Relaxed structures: amorphous Hf53Y38Zr9 oxynitride with 23% N

A learned potential made each cell by melting and quenching, and DFT then relaxed it at 0 K.

A cell of the glass, with its volume free (Hf20N14O46Y14Zr3), relaxed in r2SCAN+rVV10:
97
Lattice="10.9239 0 0 0 10.9239 0 0 0 10.9239" pbc="T T T"
Y 7.308 7.86 0.103
Hf 4.855 4.971 0.223
O 2.706 2.061 0.345
O 2.843 4.895 0.323
Y 9.956 5.711 0.257
O 0.359 9.442 0.365
Y 7.189 2.046 0.545
Hf 4.587 10.056 0.923
Zr 1.372 0.266 1.015
Hf 1.408 3.438 1.101
O 8.728 9.632 1.089
O 5.492 3.332 1.15
Hf 2.878 6.907 1.484
O 0.742 6.692 1.606
O 8.622 6.774 1.646
N 4.981 6.309 1.723
O 6.182 8.971 1.778
O 5.725 0.616 1.955
O 0.609 1.849 1.981
Hf 4.198 2.031 2.037
O 3.142 0.277 2.195
O 8.462 1.518 2.265
Y 10.297 8.526 2.257
N 3.524 8.67 2.348
O 10.689 4.285 2.352
O 2.73 3.385 2.613
O 0.765 10.234 2.777
Y 7.489 10.507 2.878
Hf 5.272 7.846 3.179
Y 8.176 5.42 3.445
O 2.777 5.924 3.385
Y 10.123 2.249 3.546
Hf 0.681 5.713 3.506
O 4.78 2.646 3.843
Hf 2.318 9.676 3.867
O 1.139 7.795 3.99
O 9.227 9.474 4.207
Hf 3.368 4.194 4.331
O 6.562 6.55 4.316
N 9.88 6.406 4.358
O 6.35 9.195 4.391
N 8.784 3.6 4.832
O 3.748 10.855 4.903
O 6.949 0.91 5.054
N 1.405 4.537 5.189
O 4.025 8.043 5.153
Hf 10.493 8.129 5.393
Hf 5.018 1.465 5.549
O 0.34 1.672 5.527
O 4.433 5.37 5.558
N 1.241 9.607 5.753
Y 7.665 9.808 5.945
O 3.545 2.921 6.024
Y 2.38 6.773 6.051
Hf 5.713 6.926 6.087
Hf 7.983 2.392 6.205
Y 10.076 4.964 6.355
O 6.08 2.95 6.549
O 8.804 8.125 6.629
Hf 3.999 9.691 6.634
Hf 1.564 2.858 6.684
O 9.023 0.64 6.842
Hf 0.25 0.022 6.882
N 0.269 6.918 6.982
O 6.457 5.568 7.307
N 5.689 8.649 7.331
N 4.827 0.472 7.437
Hf 4.639 4.226 7.465
O 1.683 1.048 7.78
O 8.496 3.658 7.774
N 0.337 3.867 7.849
N 3.644 6.068 7.865
O 2.919 8.871 8.1
O 3.009 3.401 8.433
Hf 9.767 7.775 8.404
N 10.801 9.648 8.591
Y 6.412 10.584 8.942
Hf 7.393 4.923 9.022
Zr 4.481 7.593 9.027
Y 1.743 5.297 9.092
Y 3.423 1.342 9.224
Y 9.947 2.737 9.311
O 5.568 3.889 9.321
O 8.206 9.142 9.335
N 8.646 6.426 9.498
Hf 1.567 8.788 9.693
O 8.191 0.971 9.802
O 0.344 7.069 9.758
O 5.945 6.33 9.988
O 5.477 9.082 10.24
Zr 9.602 10.411 10.244
O 5.248 0.777 10.442
O 0.012 1.065 10.436
N 3.003 7.463 10.426
O 0.338 4.106 10.483
O 2.773 10.359 10.535
O 8.343 3.841 10.606

A cell of the glass, with its volume free (Hf20N14O48Y14Zr4), relaxed in r2SCAN+rVV10:
100
Lattice="10.9834 0 0 0 10.9834 0 0 0 10.9834" pbc="T T T"
O 10.215 7.656 0.345
O 2.17 10.467 0.272
Hf 3.929 4.968 0.5
O 0.729 5.232 0.701
O 5.639 6.068 0.753
Hf 2.691 1.451 0.914
N 6.519 8.506 0.874
Hf 10.836 3.467 1.066
O 5.413 3.646 1.213
Y 1.271 7.589 1.197
O 9.645 1.744 1.407
O 2.805 3.526 1.414
O 4.711 1.159 1.464
Y 8.56 7.996 1.634
Hf 7.265 4.798 1.682
N 3.169 6.414 1.735
Y 0.044 10.933 1.708
Y 6.159 10.467 1.91
N 9.172 4.195 2.095
Hf 4.977 7.491 2.166
O 4.207 9.332 2.436
O 9.533 9.655 2.479
O 1.919 0.899 2.735
Hf 2.007 5.002 2.937
O 7.708 6.469 2.896
O 1.292 9.173 2.875
O 0.417 6.461 2.959
O 0.625 3.554 3.098
Hf 8.698 2.484 3.232
O 7.103 1.128 3.252
Y 5.156 2.542 3.262
N 6.946 3.848 3.559
O 10.064 0.905 3.701
Hf 2.861 10.236 3.746
O 3.613 3.981 3.928
N 7.115 9.502 3.875
Y 9.627 5.454 4.02
O 4.563 0.446 4.199
N 5.195 7.019 4.173
Hf 9.211 10.011 4.406
Y 0.625 2.022 4.714
O 2.281 6.036 4.678
Hf 7.137 7.567 4.732
Y 0.808 7.731 4.743
N 9.363 8.041 4.898
N 9.338 3.318 5.036
Zr 6.409 0.085 5.059
Zr 4.184 5.536 5.118
O 2.305 0.726 5.396
N 2.645 9.039 5.426
O 5.918 2.167 5.604
Hf 7.297 3.808 5.664
O 8.024 5.866 5.698
O 10.815 10.622 5.751
O 8.206 0.031 6.1
N 10.85 5.876 6.092
O 5.662 4.799 6.324
Zr 3.95 1.457 6.411
O 6.676 8.421 6.496
Y 4.456 8.447 6.844
Hf 9.32 7.193 6.947
Zr 1.575 10.155 6.881
O 5.288 10.771 6.865
N 0.226 2.365 7.044
Hf 10.21 4.238 7.123
O 3.757 6.342 7.074
Hf 9.902 0.848 7.198
N 3.425 3.214 7.212
O 0.13 8.288 7.258
O 8.216 3.478 7.538
Y 1.63 6.555 7.82
O 2.804 0.536 7.924
Hf 4.656 4.608 8.101
Y 7.133 10.095 8.1
O 2.682 8.877 8.197
N 9.264 5.708 8.411
O 0.15 10.833 8.369
O 0.729 4.676 8.603
O 8.506 0.859 8.664
Y 1.774 2.652 8.712
O 6.271 5.831 8.946
N 8.356 8.396 8.866
O 5.847 3.269 9.085
O 5.434 8.912 9.083
Hf 7.77 4.436 9.305
Y 10.445 9.047 9.479
O 3.365 5.029 9.608
Y 3.561 10.26 9.591
O 0.931 7.218 9.74
Hf 6.777 7.529 9.975
O 3.773 1.623 10.107
Hf 10.408 5.814 10.15
O 9.793 3.674 10.247
Hf 8.769 1.339 10.595
Hf 5.663 2.176 10.803
O 6.899 0.559 10.893
O 8.178 5.954 10.907
O 9.798 10.635 10.861
O 0.992 2.044 10.973
O 7.521 3.117 10.978

A cell of the glass, with its volume free (Hf20N14O46Y14Zr3), relaxed in r2SCAN+rVV10:
97
Lattice="10.9978 0 0 0 10.9978 0 0 0 10.9978" pbc="T T T"
N 7.841 3.689 0.05
Y 10.543 7.049 0.018
O 4.043 10.365 0.127
O 9.107 8.901 0.236
O 10.012 1.134 0.315
O 6.734 0.906 0.352
Hf 9.957 3.235 0.4
Hf 2.724 2.116 0.576
Zr 5.983 2.792 0.585
O 7.111 6.39 0.939
O 4.246 7.303 1.029
O 0.676 8.611 1.01
O 6.413 9.084 0.98
N 0.921 3.059 1.114
O 1.483 6.103 1.104
O 9.958 5.181 1.151
Y 8.483 10.714 1.318
O 1.964 0.587 1.581
N 3.439 4.11 1.605
Hf 8.067 4.918 1.911
O 4.472 1.866 1.967
Y 5.075 10.765 2.144
Hf 1.631 4.522 2.416
N 6.529 3.592 2.464
O 9.149 2.879 2.566
Y 5.942 7.437 2.618
Y 0.186 1.418 2.651
Hf 1.311 7.73 2.702
O 7.093 0.495 3.063
Hf 4.602 3.554 3.298
O 4.72 8.985 3.314
O 9.691 10.858 3.299
O 7.678 8.648 3.579
N 2.043 9.3 3.616
O 10.661 8.059 3.731
O 0.482 3.361 3.844
N 8.471 5.705 3.759
O 1.835 6.1 3.806
Hf 7.585 2.381 3.879
O 5.245 5.533 4.04
O 2.958 3.718 4.497
O 4.171 0.356 4.562
O 0.936 0.84 4.712
Hf 8.912 7.468 4.672
Hf 8.02 10.385 4.662
O 5.722 2.744 4.849
Zr 10.03 4.553 4.816
Hf 0.436 9.838 4.825
Hf 3.591 9.446 4.912
N 8.37 3.663 5.538
Y 3.349 5.889 5.491
Hf 1.621 2.515 5.592
Hf 6.667 5.122 5.558
N 7.636 1.154 5.676
O 6.267 9.95 5.731
N 9.519 9.431 5.839
O 10.151 6.27 5.928
O 4.26 7.831 5.946
Zr 5.434 0.912 6.014
N 7.361 6.918 6.151
O 0.48 4.003 6.293
N 1.809 9.479 6.364
O 3.328 2.105 6.766
O 5.036 4.915 6.752
O 2.114 6.314 7.225
Y 5.944 8.378 7.232
Hf 8.038 2.395 7.262
O 0.799 1.694 7.413
O 4.562 10.769 7.564
Y 8.946 6.519 7.718
Y 2.403 0.202 7.78
O 6.137 2.053 7.844
Hf 9.479 9.989 7.833
O 7.722 4.52 8.028
Hf 1.515 8.084 7.953
N 8.983 0.901 8.333
Y 4.34 3.467 8.278
Y 0.875 4.771 8.262
O 8.252 8.544 8.439
O 0.056 6.813 8.84
N 0.282 10.066 8.816
Hf 10.859 1.307 9.171
O 2.618 4.293 9.342
Y 5.676 0.455 9.444
N 2.819 8.435 9.433
O 6.097 9.373 9.375
O 10.499 3.345 9.453
O 5.867 6.936 9.546
Hf 7.064 5.15 9.841
O 1.838 1.1 9.901
O 8.629 6.457 9.917
O 4.386 2.038 10.194
O 5.281 4.363 10.259
Hf 7.474 8.139 10.443
Hf 4.546 8.533 10.496
Y 1.71 10.071 10.896
Y 3.424 5.58 10.963

A cell of the glass, with its volume free (Hf19N14O46Y14Zr4), relaxed in r2SCAN+rVV10:
97
Lattice="10.9776 0 0 0 10.9776 0 0 0 10.9776" pbc="T T T"
O 6.291 4.866 0.008
Hf 7.361 9.915 0.062
Hf 7.727 3.406 0.436
N 0.741 1.909 0.74
O 3.151 10.539 0.849
Hf 4.83 0.814 0.867
Y 2.536 3.52 0.889
Zr 10.24 5.746 0.884
O 9.079 2.023 1.091
Hf 6.942 6.478 1.084
Y 4.034 8.418 1.125
N 6.384 2.038 1.364
O 8.693 10.196 1.541
Y 1.119 10.752 1.524
O 5.898 10.193 1.579
O 4.37 4.595 1.963
N 8.747 6.756 2.063
O 2.859 6.922 2.305
O 5.672 7.355 2.258
O 3.86 1.943 2.436
Hf 10.61 2.38 2.369
O 7.162 4.578 2.449
N 10.261 4.424 2.5
O 0.319 8.985 2.476
Y 7.518 0.559 2.82
Hf 5.559 3.242 2.824
N 1.982 3.954 3.112
Y 9.22 8.674 3.177
N 0.994 0.956 3.43
Hf 3.464 5.433 3.555
Hf 8.583 5.492 3.693
O 3.638 9.278 3.715
Y 1.791 8.127 3.774
O 9.355 1.282 3.88
O 7.258 9.714 4.059
Hf 2.465 2.134 4.171
Y 5.56 8.308 4.225
O 6.757 2.199 4.307
Hf 0.458 4.785 4.312
O 10.254 6.622 4.353
O 4.703 3.916 4.609
O 7.351 6.671 4.83
O 9.524 4.039 4.981
N 1.845 6.132 5.096
O 4.421 6.487 5.14
Zr 10.949 0.033 5.166
O 4.132 1.359 5.196
N 9.701 9.381 5.297
O 1.153 3.259 5.397
Hf 8.569 2.342 5.532
O 1.401 9.262 5.625
Y 3.375 10.347 5.83
O 1.726 0.934 6.029
Hf 5.514 2.564 6.07
O 5.343 9.286 6.249
Y 7.706 9.818 6.246
Y 10.856 7.696 6.263
Y 6.141 5.729 6.37
N 10.013 1.335 6.589
O 7.105 0.953 6.659
N 7.321 3.707 6.653
Hf 2.905 5.804 6.838
Hf 0.738 2.368 7.137
O 4.492 4.244 7.218
N 1.883 4.2 7.794
O 9.819 5.827 7.817
O 4.467 6.756 7.875
O 4.97 1.853 7.952
O 1.529 6.865 8.016
O 3.264 10.159 8.004
O 7.257 8.723 8.099
O 10.364 8.694 8.154
Hf 8.426 4.229 8.362
O 7.029 5.785 8.475
Y 5.032 8.848 8.479
O 10.415 3.311 8.644
Zr 6.781 1.049 8.744
O 1.874 1.602 8.669
Hf 3.445 3.021 8.655
Hf 0.475 5.146 8.962
Y 8.738 7.421 9.035
Zr 0.977 8.452 9.364
N 7.703 2.677 9.526
Hf 5.205 5.669 9.519
Hf 2.771 0.008 9.713
O 8.402 0.02 9.695
O 3.718 4.446 10.006
N 5.589 10.758 9.968
Y 10.19 1.453 10.103
O 2.892 8.728 10.072
O 0.8 10.45 10.12
O 10.832 7.189 10.343
O 3.651 1.838 10.45
N 8.96 5.02 10.528
O 5.226 7.322 10.538
O 1.016 4.86 10.857
O 7.697 7.996 10.87

A cell of the glass, with its volume free (Hf20N14O46Y14Zr3), relaxed in r2SCAN+rVV10:
97
Lattice="10.9154 0 0 0 10.9154 0 0 0 10.9154" pbc="T T T"
O 5.441 3.859 0.385
N 7.982 5.872 0.419
O 10.607 3.163 0.522
O 2.642 0.174 0.717
Hf 1.415 1.731 0.785
N 3.259 5.594 0.848
O 6.809 9.752 0.824
Hf 6.404 2.091 0.9
Y 6.3 7.652 0.947
O 1.497 7.398 1.028
O 4.178 8.375 0.966
N 9.951 8.665 0.976
Y 1.102 5.093 1.103
Hf 1.096 9.522 1.067
Hf 8.632 10.395 1.104
Zr 8.884 4.154 1.355
N 0.068 0.377 1.713
N 8.093 1.474 1.975
O 2.249 2.975 2.184
Y 4.286 4.247 2.279
O 10.088 5.758 2.371
O 5.292 2.219 2.577
Zr 2.982 7.271 2.589
O 7.302 4.192 2.724
Hf 9.649 7.761 2.815
O 2.036 9.151 2.778
O 7.68 7.536 2.861
O 8.992 9.929 3.144
Hf 9.817 1.273 3.158
O 10.059 3.305 3.153
N 5.087 6.485 3.19
N 1.75 5.698 3.354
Hf 6.93 5.874 3.847
Y 6.806 2.396 4.199
Y 2.326 2.229 4.282
Hf 10.633 4.803 4.322
O 10.693 8.368 4.481
O 0.369 1.098 4.609
N 5.949 10.022 4.645
O 3.927 3.81 4.724
Y 1.424 9.962 4.666
O 3.137 7.678 4.756
Hf 5.211 8.139 4.839
Hf 7.938 10.102 4.808
O 9.17 6.26 4.858
N 8.542 1.113 4.984
O 3.059 0.395 5.095
Zr 2.61 5.436 5.147
O 1.288 3.861 5.272
N 6.725 4.409 5.417
O 6.735 7.113 5.629
N 9.674 3.916 6.007
Hf 9.918 1.947 6.361
O 1.081 6.315 6.39
O 8.738 9.153 6.377
Y 4.68 10.905 6.45
O 5.715 1.99 6.467
Hf 5.025 3.984 6.523
Hf 8.306 5.288 6.472
Hf 10.407 7.926 6.487
O 4.242 5.889 6.639
O 4.683 8.698 6.668
O 1.241 9.021 6.69
O 0.65 1.023 7.186
Y 2.877 7.605 7.284
O 3.137 3.428 7.53
O 9.786 6.382 7.693
N 8.61 1.645 7.967
O 6.277 10.769 8.043
Y 5.977 7.451 8.111
O 7.349 5.639 8.226
Hf 0.532 5.259 8.274
O 3.115 0.397 8.424
Hf 6.597 1.81 8.425
Hf 1.945 2.107 8.391
Y 8.321 10.053 8.428
O 0.137 3.277 8.454
O 5.647 3.662 8.511
O 10.216 8.823 8.474
Y 0.966 10.198 8.558
N 2.314 6.083 8.92
O 4.139 8.425 9.063
O 7.483 8.294 9.403
Hf 9.691 2.15 9.738
Y 3.804 4.436 9.7
O 0.612 1.069 9.849
Hf 6.838 4.856 10.025
O 5.294 6.29 9.973
O 10.77 5.588 10.114
Y 9.394 7.256 10.052
O 1.919 9.097 10.128
O 9.025 0.254 10.211
O 5.649 1.178 10.216
O 2.377 2.93 10.233
Y 4.199 10.327 10.266
N 7.927 3.091 10.49
Hf 3.059 7.292 10.473

A cell of the glass, with its volume free (Hf20N14O49Y16Zr3), relaxed in r2SCAN+rVV10:
102
Lattice="11.0555 0 0 0 11.0555 0 0 0 11.0555" pbc="T T T"
Hf 8.922 0.99 0.122
N 2.693 0.458 0.306
Hf 6.721 6.477 0.323
Zr 1.586 6.889 0.271
Y 4.762 9.174 0.356
Hf 3.486 4.056 0.48
Hf 9.51 4.908 0.546
O 7.108 1.743 0.748
O 5.282 5.03 0.694
O 0.635 8.767 0.718
O 8.218 10.05 0.809
Y 0.688 1.834 1.058
O 3.046 7.968 1.131
Hf 9.685 8.572 1.093
O 10.869 6.423 1.181
O 8.403 7.045 1.334
O 5.209 10.936 1.468
O 2.342 5.348 1.678
O 5.749 7.567 1.828
N 7.825 4.352 1.893
O 10.768 3.842 2.003
O 3.83 2.849 2.067
O 9.66 1.361 2.229
Hf 3.57 0.764 2.264
Y 6.885 0.149 2.706
Y 1.561 9.253 2.691
O 1.464 0.672 2.826
Y 3.987 6.635 2.778
O 10.188 9.431 2.846
Hf 9.057 3.218 3.099
Hf 0.616 5.565 3.064
Y 7.645 6.301 3.298
O 3.557 9.845 3.255
Y 5.763 3.439 3.409
N 1.61 7.231 3.638
O 5.085 1.233 3.74
O 7.562 1.999 3.807
O 5.652 5.519 3.842
N 9.864 6.113 3.837
Y 10.653 0.398 4.113
O 6.181 9.76 4.315
O 8.027 4.496 4.746
Y 10.079 8.213 4.728
O 0.819 9.651 4.84
O 10.143 2.964 4.87
O 1.036 4.854 4.926
O 3.982 7.154 4.917
Hf 4.332 9.155 5.004
O 2.955 2.405 5.063
O 7.776 7.645 5.174
O 9.139 10.28 5.35
Zr 4.52 1.516 5.694
Hf 9.932 5.066 5.679
Hf 2.02 6.727 5.71
Y 7.717 2.602 5.997
N 5.584 3.398 5.97
Hf 7.293 9.563 6.015
Y 1.179 2.882 6.076
N 3.573 10.715 6.073
O 0.403 0.809 6.233
Y 6.486 5.933 6.194
O 10.997 6.962 6.3
Hf 1.59 10.17 6.617
N 6.985 0.5 6.716
O 5.515 8.865 6.819
N 2.698 8.336 6.94
N 8.56 5.464 7.228
O 10.974 4.206 7.429
N 2.418 5.485 7.378
Y 9.59 0.155 7.469
O 9.199 2.299 7.573
O 8.344 8.954 7.77
O 4.567 1.241 8.035
Y 4.661 3.858 7.981
O 5.11 6.028 7.964
O 0.083 9.633 7.977
Hf 4.287 10.052 8.012
O 2.33 2.85 8.103
Hf 3.351 6.99 8.442
Y 10.242 7.386 8.358
O 2.41 10.986 8.492
Hf 6.611 1.109 8.609
Zr 8.955 4.067 8.665
N 6.915 3.143 8.819
Hf 1.35 4.498 8.828
N 8.343 0.262 9.384
O 1.232 7.517 9.419
O 5.782 10.408 9.449
O 3.65 8.778 9.512
Hf 7.734 9.389 9.648
Hf 3.081 1.606 9.653
O 10.619 5.27 9.758
Y 1.209 9.898 9.974
O 2.831 5.587 10.083
O 9.452 8.394 10.14
N 4.588 2.891 10.232
O 6.34 7.999 10.231
N 7.867 5.147 10.321
O 1.817 3.127 10.61
O 9.563 2.929 10.763
O 10.834 0.316 10.857
Hf 6.583 3.451 10.858
